Relaxed structures from a DFT study of an adlayer of atomic I on N/Ti-terminated TiN(100)

They can include metastable forms and reference structures, such as a clean host or a free molecule. Learned potentials proposed many of the starting structures, and made any amorphous part.

A slab (I4N48Ti48), relaxed in rev-vdW-DF2 with the first 48 atoms held:
100
Lattice="10.7848 0 0 -4.148 9.9552 0 0 0 22.5" pbc="T T F"
N 0.01 0 6
Ti 2.084 0.415 6
N 4.158 0.83 6
Ti 6.232 1.244 6
N 8.306 1.659 6
Ti -0.405 2.074 6
N 1.669 2.489 6
Ti 3.743 2.904 6
N 5.817 3.318 6
Ti 7.891 3.733 6
N -0.82 4.148 6
Ti 1.254 4.563 6
N 3.328 4.978 6
Ti 5.402 5.392 6
N 7.476 5.807 6
Ti -1.234 6.222 6
N 0.84 6.637 6
Ti 2.914 7.052 6
N 4.988 7.466 6
Ti 7.062 7.881 6
N -1.649 8.296 6
Ti 0.425 8.711 6
N 2.499 9.126 6
Ti 4.573 9.54 6
Ti 0.01 0 8.115
N 2.084 0.415 8.115
Ti 4.158 0.83 8.115
N 6.232 1.244 8.115
Ti 8.306 1.659 8.115
N -0.405 2.074 8.115
Ti 1.669 2.489 8.115
N 3.743 2.904 8.115
Ti 5.817 3.318 8.115
N 7.891 3.733 8.115
Ti -0.82 4.148 8.115
N 1.254 4.563 8.115
Ti 3.328 4.978 8.115
N 5.402 5.392 8.115
Ti 7.476 5.807 8.115
N -1.234 6.222 8.115
Ti 0.84 6.637 8.115
N 2.914 7.052 8.115
Ti 4.988 7.466 8.115
N 7.062 7.881 8.115
Ti -1.649 8.296 8.115
N 0.425 8.711 8.115
Ti 2.499 9.126 8.115
N 4.573 9.54 8.115
Ti 2.084 0.415 10.23
Ti 6.223 1.264 10.22
N 8.309 1.657 10.248
Ti -0.383 2.074 10.22
Ti 3.743 2.904 10.23
Ti 7.869 3.733 10.22
N -0.822 4.15 10.248
Ti 1.263 4.543 10.219
Ti 5.402 5.392 10.23
Ti -1.243 6.242 10.22
N 0.842 6.635 10.248
Ti 2.935 7.051 10.22
Ti 7.061 7.881 10.23
Ti 0.403 8.711 10.22
N 2.496 9.127 10.248
Ti 4.581 9.52 10.219
N 4.156 0.831 10.256
N 1.674 2.485 10.267
N 5.812 3.322 10.267
N 3.33 4.976 10.256
N 7.475 5.808 10.256
N 4.993 7.463 10.267
N -1.654 8.299 10.267
N -4.136 9.954 10.256
Ti 8.295 1.666 12.239
Ti -0.809 4.141 12.239
Ti 0.829 6.644 12.239
Ti 2.509 9.119 12.239
Ti 0.009 0.001 12.263
N 2.084 0.415 12.322
Ti 4.159 0.829 12.263
N 6.236 1.227 12.326
N -0.423 2.071 12.326
N 3.743 2.904 12.322
N 7.909 3.736 12.326
N 1.25 4.58 12.326
Ti 3.328 4.978 12.263
N 5.402 5.393 12.322
Ti 7.477 5.807 12.263
N -1.23 6.204 12.326
N 2.895 7.049 12.326
N 7.061 7.881 12.322
N 0.443 8.713 12.326
N 4.568 9.558 12.326
Ti 1.667 2.49 12.451
Ti 5.82 3.317 12.451
Ti 4.985 7.468 12.451
Ti -1.647 8.294 12.451
I 1.587 2.544 15.141
I 5.899 3.264 15.141
I 4.905 7.521 15.141
I -1.567 8.242 15.141

A slab (I4N48Ti48), relaxed in rev-vdW-DF2 with the first 48 atoms held:
100
Lattice="10.7848 0 0 -4.148 9.9552 0 0 0 22.5" pbc="T T F"
N 0.01 0 6
Ti 2.084 0.415 6
N 4.158 0.83 6
Ti 6.232 1.244 6
N 8.306 1.659 6
Ti -0.405 2.074 6
N 1.669 2.489 6
Ti 3.743 2.904 6
N 5.817 3.318 6
Ti 7.891 3.733 6
N -0.82 4.148 6
Ti 1.254 4.563 6
N 3.328 4.978 6
Ti 5.402 5.392 6
N 7.476 5.807 6
Ti -1.234 6.222 6
N 0.84 6.637 6
Ti 2.914 7.052 6
N 4.988 7.466 6
Ti 7.062 7.881 6
N -1.649 8.296 6
Ti 0.425 8.711 6
N 2.499 9.126 6
Ti 4.573 9.54 6
Ti 0.01 0 8.115
N 2.084 0.415 8.115
Ti 4.158 0.83 8.115
N 6.232 1.244 8.115
Ti 8.306 1.659 8.115
N -0.405 2.074 8.115
Ti 1.669 2.489 8.115
N 3.743 2.904 8.115
Ti 5.817 3.318 8.115
N 7.891 3.733 8.115
Ti -0.82 4.148 8.115
N 1.254 4.563 8.115
Ti 3.328 4.978 8.115
N 5.402 5.392 8.115
Ti 7.476 5.807 8.115
N -1.234 6.222 8.115
Ti 0.84 6.637 8.115
N 2.914 7.052 8.115
Ti 4.988 7.466 8.115
N 7.062 7.881 8.115
Ti -1.649 8.296 8.115
N 0.425 8.711 8.115
Ti 2.499 9.126 8.115
N 4.573 9.54 8.115
Ti 2.084 0.41 10.226
Ti 6.21 1.24 10.223
N 8.303 1.661 10.249
Ti -0.395 2.052 10.219
Ti 3.748 2.882 10.222
N 5.817 3.318 10.25
Ti 7.887 3.755 10.223
Ti 1.244 4.585 10.219
N 3.331 4.976 10.249
Ti 5.424 5.397 10.222
Ti -1.235 6.227 10.226
Ti 2.89 7.053 10.219
Ti 7.066 7.883 10.226
Ti 0.42 8.709 10.226
Ti 4.596 9.539 10.219
N 4.155 0.825 10.267
N 1.671 2.491 10.251
N -0.821 4.145 10.251
N 7.479 5.811 10.267
N 0.834 6.64 10.265
N 4.986 7.464 10.251
N -1.649 8.296 10.262
N 2.501 9.128 10.251
N -4.133 9.952 10.265
Ti 8.316 1.652 12.24
Ti 1.671 2.48 12.25
Ti -0.82 4.157 12.25
Ti 3.318 4.985 12.24
Ti 4.996 7.468 12.25
N 2.084 0.415 12.318
N 6.251 1.247 12.329
N -0.407 2.09 12.325
N 3.739 2.922 12.329
Ti 5.816 3.319 12.256
N 7.896 3.715 12.329
N 1.256 4.546 12.325
N 5.384 5.389 12.329
N -1.235 6.222 12.318
N 2.93 7.056 12.324
N 7.061 7.88 12.318
Ti -1.65 8.297 12.271
N 0.425 8.711 12.318
Ti 2.491 9.123 12.25
N 4.557 9.536 12.325
Ti 0.008 0.001 12.449
Ti 0.84 6.636 12.449
Ti 4.162 0.835 12.451
Ti 7.473 5.802 12.451
I 10.718 0.051 15.139
I 4.201 0.893 15.141
I 7.436 5.743 15.141
I 0.917 6.584 15.139

A slab (I4N48Ti48), relaxed in rev-vdW-DF2 with the first 48 atoms held:
100
Lattice="10.7848 0 0 -4.148 9.9552 0 0 0 22.5" pbc="T T F"
N 0.01 0 6
Ti 2.084 0.415 6
N 4.158 0.83 6
Ti 6.232 1.244 6
N 8.306 1.659 6
Ti -0.405 2.074 6
N 1.669 2.489 6
Ti 3.743 2.904 6
N 5.817 3.318 6
Ti 7.891 3.733 6
N -0.82 4.148 6
Ti 1.254 4.563 6
N 3.328 4.978 6
Ti 5.402 5.392 6
N 7.476 5.807 6
Ti -1.234 6.222 6
N 0.84 6.637 6
Ti 2.914 7.052 6
N 4.988 7.466 6
Ti 7.062 7.881 6
N -1.649 8.296 6
Ti 0.425 8.711 6
N 2.499 9.126 6
Ti 4.573 9.54 6
Ti 0.01 0 8.115
N 2.084 0.415 8.115
Ti 4.158 0.83 8.115
N 6.232 1.244 8.115
Ti 8.306 1.659 8.115
N -0.405 2.074 8.115
Ti 1.669 2.489 8.115
N 3.743 2.904 8.115
Ti 5.817 3.318 8.115
N 7.891 3.733 8.115
Ti -0.82 4.148 8.115
N 1.254 4.563 8.115
Ti 3.328 4.978 8.115
N 5.402 5.392 8.115
Ti 7.476 5.807 8.115
N -1.234 6.222 8.115
Ti 0.84 6.637 8.115
N 2.914 7.052 8.115
Ti 4.988 7.466 8.115
N 7.062 7.881 8.115
Ti -1.649 8.296 8.115
N 0.425 8.711 8.115
Ti 2.499 9.126 8.115
N 4.573 9.54 8.115
Ti 2.108 0.414 10.219
Ti 6.232 1.239 10.226
Ti -0.427 2.07 10.223
N 1.667 2.49 10.25
Ti 3.753 2.882 10.219
Ti 7.895 3.712 10.223
Ti 1.25 4.584 10.223
Ti 5.392 5.414 10.219
N 7.479 5.806 10.25
Ti -1.213 6.226 10.223
Ti 2.913 7.057 10.226
Ti 7.037 7.882 10.219
Ti 0.429 8.712 10.226
Ti 4.568 9.539 10.226
N 0.012 0.002 10.252
N 4.163 0.826 10.265
N 8.303 1.655 10.267
N 5.819 3.321 10.252
N -0.82 4.148 10.251
N 3.327 4.975 10.252
N 0.842 6.641 10.267
N 4.982 7.47 10.265
N -1.651 8.294 10.252
N 2.499 9.126 10.262
Ti 1.679 2.482 12.24
Ti 7.466 5.814 12.24
N 2.067 0.411 12.325
N 6.231 1.245 12.318
N -0.387 2.077 12.329
N 3.74 2.92 12.325
Ti 5.818 3.31 12.25
N 7.887 3.751 12.329
Ti -0.82 4.148 12.256
N 1.258 4.545 12.33
Ti 3.327 4.986 12.25
N 5.405 5.376 12.325
N -1.253 6.219 12.33
N 2.914 7.051 12.318
N 7.078 7.885 12.325
Ti -1.641 8.298 12.25
N 0.423 8.711 12.318
Ti 2.498 9.126 12.271
N 4.573 9.54 12.318
Ti -4.146 9.953 12.25
Ti 4.155 0.832 12.45
Ti 4.989 7.465 12.45
Ti 8.309 1.665 12.451
Ti 0.835 6.631 12.452
I 4.079 0.882 15.139
I 8.346 1.721 15.141
I 0.799 6.578 15.141
I 5.064 7.416 15.139

A slab (I4N48Ti48), relaxed in rev-vdW-DF2 with the first 48 atoms held:
100
Lattice="10.7848 0 0 -4.148 9.9552 0 0 0 22.5" pbc="T T F"
N 0.01 0 6
Ti 2.084 0.415 6
N 4.158 0.83 6
Ti 6.232 1.244 6
N 8.306 1.659 6
Ti -0.405 2.074 6
N 1.669 2.489 6
Ti 3.743 2.904 6
N 5.817 3.318 6
Ti 7.891 3.733 6
N -0.82 4.148 6
Ti 1.254 4.563 6
N 3.328 4.978 6
Ti 5.402 5.392 6
N 7.476 5.807 6
Ti -1.234 6.222 6
N 0.84 6.637 6
Ti 2.914 7.052 6
N 4.988 7.466 6
Ti 7.062 7.881 6
N -1.649 8.296 6
Ti 0.425 8.711 6
N 2.499 9.126 6
Ti 4.573 9.54 6
Ti 0.01 0 8.115
N 2.084 0.415 8.115
Ti 4.158 0.83 8.115
N 6.232 1.244 8.115
Ti 8.306 1.659 8.115
N -0.405 2.074 8.115
Ti 1.669 2.489 8.115
N 3.743 2.904 8.115
Ti 5.817 3.318 8.115
N 7.891 3.733 8.115
Ti -0.82 4.148 8.115
N 1.254 4.563 8.115
Ti 3.328 4.978 8.115
N 5.402 5.392 8.115
Ti 7.476 5.807 8.115
N -1.234 6.222 8.115
Ti 0.84 6.637 8.115
N 2.914 7.052 8.115
Ti 4.988 7.466 8.115
N 7.062 7.881 8.115
Ti -1.649 8.296 8.115
N 0.425 8.711 8.115
Ti 2.499 9.126 8.115
N 4.573 9.54 8.115
N 0.012 0.004 10.248
Ti 2.109 0.417 10.216
Ti 6.234 1.235 10.228
Ti -0.429 2.079 10.22
N 1.665 2.492 10.248
Ti 3.75 2.879 10.216
Ti 7.894 3.729 10.235
Ti 1.24 4.583 10.22
N 3.325 4.974 10.248
Ti 5.409 5.402 10.214
Ti -1.23 6.221 10.236
Ti 2.909 7.057 10.231
Ti 7.055 7.871 10.214
Ti 0.434 8.712 10.228
Ti 4.566 9.543 10.231
N 4.165 0.825 10.265
N 8.302 1.659 10.268
N 5.819 3.315 10.253
N -0.824 4.151 10.258
N 7.478 5.806 10.268
N 0.839 6.641 10.268
N 4.986 7.467 10.265
N -1.645 8.295 10.253
N 2.502 9.123 10.265
Ti 0.003 0.004 12.241
Ti 1.678 2.483 12.238
Ti 3.322 4.983 12.24
N 2.069 0.416 12.324
N 6.234 1.241 12.318
N -0.388 2.08 12.326
N 3.737 2.917 12.323
Ti 5.816 3.312 12.253
N 7.881 3.75 12.348
Ti -0.828 4.154 12.268
N 1.256 4.545 12.326
N 5.376 5.354 12.264
N -1.254 6.224 12.348
N 2.934 7.048 12.345
Ti 5.015 7.449 12.346
N 7.087 7.92 12.265
Ti -1.644 8.3 12.253
N 0.429 8.711 12.318
Ti 2.51 9.118 12.275
N 4.584 9.523 12.345
Ti 7.455 5.822 12.351
Ti 4.159 0.829 12.453
Ti 8.31 1.661 12.451
Ti 0.84 6.633 12.451
I 6.251 6.621 14.976
I 4.088 0.878 15.138
I 8.366 1.662 15.145
I 0.862 6.584 15.145

A slab (I5N48Ti48), relaxed in rev-vdW-DF2 with the first 48 atoms held:
101
Lattice="10.7848 0 0 -4.148 9.9552 0 0 0 22.5" pbc="T T F"
N 0.01 0 6
Ti 2.084 0.415 6
N 4.158 0.83 6
Ti 6.232 1.244 6
N 8.306 1.659 6
Ti -0.405 2.074 6
N 1.669 2.489 6
Ti 3.743 2.904 6
N 5.817 3.318 6
Ti 7.891 3.733 6
N -0.82 4.148 6
Ti 1.254 4.563 6
N 3.328 4.978 6
Ti 5.402 5.392 6
N 7.476 5.807 6
Ti -1.234 6.222 6
N 0.84 6.637 6
Ti 2.914 7.052 6
N 4.988 7.466 6
Ti 7.062 7.881 6
N -1.649 8.296 6
Ti 0.425 8.711 6
N 2.499 9.126 6
Ti 4.573 9.54 6
Ti 0.01 0 8.115
N 2.084 0.415 8.115
Ti 4.158 0.83 8.115
N 6.232 1.244 8.115
Ti 8.306 1.659 8.115
N -0.405 2.074 8.115
Ti 1.669 2.489 8.115
N 3.743 2.904 8.115
Ti 5.817 3.318 8.115
N 7.891 3.733 8.115
Ti -0.82 4.148 8.115
N 1.254 4.563 8.115
Ti 3.328 4.978 8.115
N 5.402 5.392 8.115
Ti 7.476 5.807 8.115
N -1.234 6.222 8.115
Ti 0.84 6.637 8.115
N 2.914 7.052 8.115
Ti 4.988 7.466 8.115
N 7.062 7.881 8.115
Ti -1.649 8.296 8.115
N 0.425 8.711 8.115
Ti 2.499 9.126 8.115
N 4.573 9.54 8.115
Ti 2.083 0.409 10.222
Ti 6.225 1.269 10.218
N 8.309 1.657 10.247
Ti -0.383 2.071 10.217
Ti 3.743 2.911 10.224
Ti 7.865 3.73 10.218
Ti 1.26 4.571 10.218
Ti 5.395 5.39 10.224
Ti -1.213 6.253 10.226
Ti 2.909 7.043 10.218
Ti 7.067 7.884 10.222
Ti 0.404 8.679 10.226
Ti 4.584 9.521 10.217
N 0.01 0 10.257
N 4.157 0.825 10.257
N 1.672 2.489 10.26
N 5.811 3.322 10.266
N -0.823 4.152 10.252
N 3.329 4.977 10.264
N 7.48 5.809 10.256
N 0.842 6.635 10.267
N 4.989 7.463 10.26
N -1.652 8.298 10.269
N 2.495 9.127 10.252
Ti 8.296 1.666 12.239
Ti -0.813 4.145 12.242
Ti 2.505 9.121 12.242
Ti 0.01 0 12.266
N 2.086 0.426 12.291
Ti 4.159 0.836 12.254
N 6.234 1.226 12.326
N -0.422 2.073 12.327
N 3.743 2.903 12.319
N 7.908 3.738 12.326
N 1.252 4.551 12.287
Ti 3.328 4.978 12.275
N 5.403 5.392 12.319
Ti 7.471 5.804 12.254
N -1.238 6.215 12.341
N 2.923 7.059 12.287
N 7.052 7.875 12.291
N 0.43 8.717 12.341
N 4.568 9.558 12.327
Ti 1.665 2.487 12.449
Ti 5.819 3.317 12.45
Ti 4.988 7.471 12.449
Ti 0.85 6.63 12.451
Ti -1.658 8.302 12.454
I 1.618 2.483 15.119
I 5.897 3.265 15.141
I 1.178 6.411 15.102
I 4.974 7.516 15.119
I -1.975 8.513 15.106

A slab (I5N48Ti48), relaxed in rev-vdW-DF2 with the first 48 atoms held:
101
Lattice="10.7848 0 0 -4.148 9.9552 0 0 0 22.5" pbc="T T F"
N 0.01 0 6
Ti 2.084 0.415 6
N 4.158 0.83 6
Ti 6.232 1.244 6
N 8.306 1.659 6
Ti -0.405 2.074 6
N 1.669 2.489 6
Ti 3.743 2.904 6
N 5.817 3.318 6
Ti 7.891 3.733 6
N -0.82 4.148 6
Ti 1.254 4.563 6
N 3.328 4.978 6
Ti 5.402 5.392 6
N 7.476 5.807 6
Ti -1.234 6.222 6
N 0.84 6.637 6
Ti 2.914 7.052 6
N 4.988 7.466 6
Ti 7.062 7.881 6
N -1.649 8.296 6
Ti 0.425 8.711 6
N 2.499 9.126 6
Ti 4.573 9.54 6
Ti 0.01 0 8.115
N 2.084 0.415 8.115
Ti 4.158 0.83 8.115
N 6.232 1.244 8.115
Ti 8.306 1.659 8.115
N -0.405 2.074 8.115
Ti 1.669 2.489 8.115
N 3.743 2.904 8.115
Ti 5.817 3.318 8.115
N 7.891 3.733 8.115
Ti -0.82 4.148 8.115
N 1.254 4.563 8.115
Ti 3.328 4.978 8.115
N 5.402 5.392 8.115
Ti 7.476 5.807 8.115
N -1.234 6.222 8.115
Ti 0.84 6.637 8.115
N 2.914 7.052 8.115
Ti 4.988 7.466 8.115
N 7.062 7.881 8.115
Ti -1.649 8.296 8.115
N 0.425 8.711 8.115
Ti 2.499 9.126 8.115
N 4.573 9.54 8.115
Ti 2.074 0.408 10.22
Ti 6.241 1.257 10.213
Ti -0.4 2.067 10.229
Ti 3.738 2.911 10.229
Ti 7.883 3.72 10.213
Ti 1.265 4.57 10.221
Ti 5.394 5.394 10.229
Ti -1.211 6.256 10.224
Ti 2.911 7.039 10.22
Ti 7.064 7.893 10.22
Ti 0.402 8.676 10.223
Ti 4.581 9.539 10.229
N 0.006 0.003 10.265
N 4.156 0.825 10.253
N 8.308 1.658 10.265
N 1.669 2.489 10.261
N 5.815 3.32 10.265
N -0.817 4.152 10.253
N 3.333 4.975 10.265
N 7.48 5.811 10.253
N 0.844 6.634 10.268
N 4.988 7.466 10.261
N -1.654 8.299 10.267
N 2.496 9.122 10.253
Ti 4.154 0.833 12.245
Ti -0.816 4.145 12.245
Ti 7.472 5.81 12.245
Ti 2.503 9.123 12.245
Ti 0 0.007 12.279
N 2.082 0.426 12.288
N 6.205 1.204 12.264
Ti 8.282 1.675 12.349
N -0.425 2.078 12.347
N 3.763 2.899 12.347
Ti 5.842 3.302 12.347
N 7.918 3.773 12.264
N 1.256 4.551 12.288
Ti 3.339 4.97 12.279
N 5.414 5.376 12.347
N -1.236 6.219 12.339
N 2.925 7.054 12.288
N 7.05 7.878 12.288
N 0.427 8.713 12.339
N 4.561 9.557 12.347
Ti 1.669 2.489 12.447
Ti 4.987 7.466 12.447
Ti 0.852 6.629 12.454
Ti -1.661 8.304 12.454
I 7.076 2.479 14.975
I 1.669 2.489 15.124
I 1.171 6.415 15.102
I 4.988 7.467 15.124
I -1.983 8.518 15.102

A slab (I6N48Ti48), relaxed in rev-vdW-DF2 with the first 48 atoms held:
102
Lattice="10.7848 0 0 -4.148 9.9552 0 0 0 22.5" pbc="T T F"
N 0.01 0 6
Ti 2.084 0.415 6
N 4.158 0.83 6
Ti 6.232 1.244 6
N 8.306 1.659 6
Ti -0.405 2.074 6
N 1.669 2.489 6
Ti 3.743 2.904 6
N 5.817 3.318 6
Ti 7.891 3.733 6
N -0.82 4.148 6
Ti 1.254 4.563 6
N 3.328 4.978 6
Ti 5.402 5.392 6
N 7.476 5.807 6
Ti -1.234 6.222 6
N 0.84 6.637 6
Ti 2.914 7.052 6
N 4.988 7.466 6
Ti 7.062 7.881 6
N -1.649 8.296 6
Ti 0.425 8.711 6
N 2.499 9.126 6
Ti 4.573 9.54 6
Ti 0.01 0 8.115
N 2.084 0.415 8.115
Ti 4.158 0.83 8.115
N 6.232 1.244 8.115
Ti 8.306 1.659 8.115
N -0.405 2.074 8.115
Ti 1.669 2.489 8.115
N 3.743 2.904 8.115
Ti 5.817 3.318 8.115
N 7.891 3.733 8.115
Ti -0.82 4.148 8.115
N 1.254 4.563 8.115
Ti 3.328 4.978 8.115
N 5.402 5.392 8.115
Ti 7.476 5.807 8.115
N -1.234 6.222 8.115
Ti 0.84 6.637 8.115
N 2.914 7.052 8.115
Ti 4.988 7.466 8.115
N 7.062 7.881 8.115
Ti -1.649 8.296 8.115
N 0.425 8.711 8.115
Ti 2.499 9.126 8.115
N 4.573 9.54 8.115
Ti 2.077 0.407 10.216
Ti 6.255 1.279 10.225
Ti -0.409 2.065 10.216
Ti 3.748 2.913 10.216
Ti 7.868 3.699 10.225
Ti 1.261 4.571 10.216
Ti 5.395 5.385 10.216
Ti -1.212 6.257 10.225
Ti 2.909 7.043 10.216
Ti 7.066 7.89 10.216
Ti 0.401 8.677 10.225
Ti 4.58 9.548 10.216
N 0.01 0 10.265
N 4.162 0.826 10.258
N 8.309 1.657 10.267
N 1.669 2.489 10.253
N 5.814 3.32 10.267
N -0.824 4.151 10.258
N 3.328 4.978 10.265
N 7.481 5.804 10.258
N 0.842 6.635 10.267
N 4.988 7.467 10.253
N -1.652 8.298 10.267
N 2.494 9.129 10.258
Ti 4.153 0.832 12.245
Ti -0.816 4.145 12.245
Ti 7.471 5.809 12.245
Ti 2.503 9.122 12.245
Ti 0.01 0.001 12.277
N 2.087 0.426 12.287
N 6.226 1.236 12.34
N -0.396 2.082 12.287
N 3.734 2.896 12.287
N 7.895 3.74 12.34
N 1.251 4.552 12.287
Ti 3.329 4.979 12.277
N 5.405 5.404 12.287
N -1.24 6.214 12.34
N 2.923 7.059 12.287
N 7.052 7.874 12.288
N 0.429 8.717 12.34
N 4.57 9.53 12.287
Ti 1.67 2.49 12.446
Ti 4.988 7.467 12.446
Ti 8.316 1.652 12.452
Ti 5.806 3.325 12.451
Ti 0.85 6.63 12.451
Ti -1.661 8.303 12.452
I 8.639 1.437 15.105
I 1.669 2.489 15.096
I 5.484 3.54 15.104
I 1.172 6.415 15.104
I 4.988 7.467 15.096
I -1.982 8.518 15.104

A slab (I6N48Ti48), relaxed in rev-vdW-DF2 with the first 48 atoms held:
102
Lattice="10.7848 0 0 -4.148 9.9552 0 0 0 22.5" pbc="T T F"
N 0.01 0 6
Ti 2.084 0.415 6
N 4.158 0.83 6
Ti 6.232 1.244 6
N 8.306 1.659 6
Ti -0.405 2.074 6
N 1.669 2.489 6
Ti 3.743 2.904 6
N 5.817 3.318 6
Ti 7.891 3.733 6
N -0.82 4.148 6
Ti 1.254 4.563 6
N 3.328 4.978 6
Ti 5.402 5.392 6
N 7.476 5.807 6
Ti -1.234 6.222 6
N 0.84 6.637 6
Ti 2.914 7.052 6
N 4.988 7.466 6
Ti 7.062 7.881 6
N -1.649 8.296 6
Ti 0.425 8.711 6
N 2.499 9.126 6
Ti 4.573 9.54 6
Ti 0.01 0 8.115
N 2.084 0.415 8.115
Ti 4.158 0.83 8.115
N 6.232 1.244 8.115
Ti 8.306 1.659 8.115
N -0.405 2.074 8.115
Ti 1.669 2.489 8.115
N 3.743 2.904 8.115
Ti 5.817 3.318 8.115
N 7.891 3.733 8.115
Ti -0.82 4.148 8.115
N 1.254 4.563 8.115
Ti 3.328 4.978 8.115
N 5.402 5.392 8.115
Ti 7.476 5.807 8.115
N -1.234 6.222 8.115
Ti 0.84 6.637 8.115
N 2.914 7.052 8.115
Ti 4.988 7.466 8.115
N 7.062 7.881 8.115
Ti -1.649 8.296 8.115
N 0.425 8.711 8.115
Ti 2.499 9.126 8.115
N 4.573 9.54 8.115
Ti 2.092 0.408 10.218
Ti 6.227 1.243 10.217
Ti -0.382 2.074 10.217
Ti 3.743 2.903 10.217
Ti 7.868 3.734 10.217
Ti 1.259 4.564 10.217
Ti 5.394 5.4 10.218
Ti -1.216 6.252 10.224
Ti 2.904 7.076 10.233
Ti 7.061 7.881 10.218
Ti 0.434 8.686 10.233
Ti 4.554 9.51 10.224
N 4.159 0.825 10.264
N 8.309 1.657 10.255
N 1.673 2.486 10.254
N 5.813 3.321 10.254
N -0.823 4.15 10.255
N 3.328 4.982 10.264
N 7.481 5.809 10.257
N 0.844 6.635 10.272
N 4.984 7.465 10.265
N -1.647 8.297 10.265
N 2.494 9.128 10.272
N -4.142 9.953 10.257
Ti 8.298 1.666 12.248
Ti -0.812 4.141 12.248
Ti 0.012 0.001 12.257
N 2.087 0.419 12.284
Ti 4.16 0.836 12.267
N 6.228 1.272 12.274
N -0.422 2.069 12.329
N 3.743 2.904 12.311
N 7.908 3.738 12.329
N 1.258 4.535 12.274
Ti 3.326 4.971 12.267
N 5.399 5.388 12.284
Ti 7.474 5.807 12.257
N -1.244 6.215 12.329
N 2.918 7.059 12.327
N 7.061 7.881 12.28
N 0.42 8.704 12.327
N 4.582 9.547 12.329
Ti 1.67 2.48 12.435
Ti 5.816 3.328 12.435
Ti 0.843 6.613 12.446
Ti 2.495 9.149 12.446
Ti 4.995 7.457 12.453
Ti -1.657 8.306 12.453
I 1.655 2.406 15.106
I 5.832 3.401 15.106
I 0.969 6.113 15.094
I 5.247 7.215 15.099
I -1.909 8.546 15.1
I 2.368 9.649 15.094

A slab (I6N48Ti48), relaxed in rev-vdW-DF2 with the first 48 atoms held:
102
Lattice="10.7848 0 0 -4.148 9.9552 0 0 0 22.5" pbc="T T F"
N 0.01 0 6
Ti 2.084 0.415 6
N 4.158 0.83 6
Ti 6.232 1.244 6
N 8.306 1.659 6
Ti -0.405 2.074 6
N 1.669 2.489 6
Ti 3.743 2.904 6
N 5.817 3.318 6
Ti 7.891 3.733 6
N -0.82 4.148 6
Ti 1.254 4.563 6
N 3.328 4.978 6
Ti 5.402 5.392 6
N 7.476 5.807 6
Ti -1.234 6.222 6
N 0.84 6.637 6
Ti 2.914 7.052 6
N 4.988 7.466 6
Ti 7.062 7.881 6
N -1.649 8.296 6
Ti 0.425 8.711 6
N 2.499 9.126 6
Ti 4.573 9.54 6
Ti 0.01 0 8.115
N 2.084 0.415 8.115
Ti 4.158 0.83 8.115
N 6.232 1.244 8.115
Ti 8.306 1.659 8.115
N -0.405 2.074 8.115
Ti 1.669 2.489 8.115
N 3.743 2.904 8.115
Ti 5.817 3.318 8.115
N 7.891 3.733 8.115
Ti -0.82 4.148 8.115
N 1.254 4.563 8.115
Ti 3.328 4.978 8.115
N 5.402 5.392 8.115
Ti 7.476 5.807 8.115
N -1.234 6.222 8.115
Ti 0.84 6.637 8.115
N 2.914 7.052 8.115
Ti 4.988 7.466 8.115
N 7.062 7.881 8.115
Ti -1.649 8.296 8.115
N 0.425 8.711 8.115
Ti 2.499 9.126 8.115
N 4.573 9.54 8.115
Ti 2.075 0.439 10.234
Ti 6.232 1.244 10.218
Ti -0.396 2.05 10.234
Ti 3.725 2.873 10.224
Ti 7.899 3.726 10.218
Ti 1.25 4.562 10.217
Ti 5.425 5.392 10.216
Ti -1.234 6.222 10.217
Ti 2.891 7.052 10.216
Ti 7.066 7.882 10.217
Ti 0.417 8.718 10.218
Ti 4.591 9.571 10.224
N 4.155 0.828 10.265
N 8.309 1.66 10.265
N 1.665 2.491 10.272
N 5.813 3.316 10.257
N -0.819 4.143 10.264
N 3.332 4.976 10.254
N 7.48 5.805 10.254
N 0.836 6.639 10.254
N 4.985 7.468 10.254
N -1.65 8.301 10.264
N 2.503 9.128 10.257
N -4.134 9.953 10.272
Ti 3.321 4.985 12.249
Ti 4.995 7.459 12.249
N 2.088 0.422 12.327
N 6.232 1.244 12.28
N -0.409 2.067 12.327
N 3.753 2.91 12.33
Ti 5.82 3.319 12.257
N 7.894 3.737 12.284
Ti -0.818 4.155 12.268
N 1.25 4.591 12.274
N 5.385 5.387 12.329
N -1.234 6.222 12.311
N 2.931 7.057 12.329
N 7.066 7.853 12.274
Ti -1.651 8.289 12.268
N 0.421 8.707 12.284
Ti 2.496 9.125 12.257
N 4.563 9.534 12.33
Ti 1.666 2.513 12.447
Ti 7.477 5.798 12.435
Ti 0.84 6.646 12.435
Ti -4.135 9.931 12.447
Ti 4.165 0.82 12.454
Ti 8.299 1.669 12.454
I 4.416 0.578 15.1
I 8.047 1.911 15.1
I 1.54 3.012 15.094
I 7.46 5.726 15.106
I 0.858 6.718 15.106
I 6.775 9.432 15.094
